Relaxed surfaces of Nb2GaC (P63/mmc)

Miller indices refer to the conventional cell with roughly a = 3.1 Å, c = 13.6 Å. A slab's termination, or an adsorbate's site, needn't be the most stable one. Unless it was free, the lattice is the bulk crystal's, which may come from another functional.

A (0001) slab with H added as an adsorbate (C8Ga8HNb16), relaxed in RPBE with the first 16 atoms held:
33
Lattice="6.3271 0 0 -3.1636 5.4795 0 0 0 26.2861" pbc="T T F"
Ga 0 1.826 6.117
Ga 3.164 1.826 6.117
Ga -1.582 4.566 6.117
Ga 1.582 4.566 6.117
Nb 1.582 0.913 8.353
Nb 4.745 0.913 8.353
Nb 0 3.653 8.353
Nb 3.164 3.653 8.353
C 0 0 9.57
C 3.164 0 9.57
C -1.582 2.74 9.57
C 1.582 2.74 9.57
Nb 0 1.826 10.787
Nb 3.164 1.826 10.787
Nb -1.582 4.566 10.787
Nb 1.582 4.566 10.787
Ga 1.582 0.918 12.989
Ga 4.745 0.913 12.994
Ga 0.004 3.651 12.989
Ga 3.159 3.651 12.989
Nb 0.004 1.829 15.221
Nb 3.159 1.829 15.221
Nb -1.582 4.566 15.206
Nb 1.582 4.561 15.221
C 3.165 0.001 16.449
C 6.326 0.001 16.449
C 1.582 2.74 16.412
C 4.745 2.739 16.449
Nb 1.582 0.915 17.594
Nb 4.745 0.913 17.599
Nb 0.001 3.652 17.594
Nb 3.162 3.652 17.594
H -1.582 4.566 18.613

A (0001) slab with H added as an adsorbate (C8Ga8HNb16), relaxed in RPBE with the first 16 atoms held:
33
Lattice="6.3271 0 0 -3.1636 5.4795 0 0 0 26.2861" pbc="T T F"
Ga 0 1.826 6.117
Ga 3.164 1.826 6.117
Ga -1.582 4.566 6.117
Ga 1.582 4.566 6.117
Nb 1.582 0.913 8.353
Nb 4.745 0.913 8.353
Nb 0 3.653 8.353
Nb 3.164 3.653 8.353
C 0 0 9.57
C 3.164 0 9.57
C -1.582 2.74 9.57
C 1.582 2.74 9.57
Nb 0 1.826 10.787
Nb 3.164 1.826 10.787
Nb -1.582 4.566 10.787
Nb 1.582 4.566 10.787
Ga 1.588 0.917 12.991
Ga 4.739 0.917 12.991
Ga 3.164 3.646 12.991
Ga 0 3.653 12.992
Nb 0 1.832 15.21
Nb 3.164 1.826 15.234
Nb -1.577 4.563 15.21
Nb 1.577 4.563 15.21
C 0 0 16.386
C 3.164 0.004 16.462
C 1.585 2.738 16.462
C 4.742 2.738 16.462
Nb 1.544 0.891 17.613
Nb 4.783 0.891 17.613
Nb 0 3.653 17.58
Nb 3.164 3.697 17.613
H 0 0 18.782
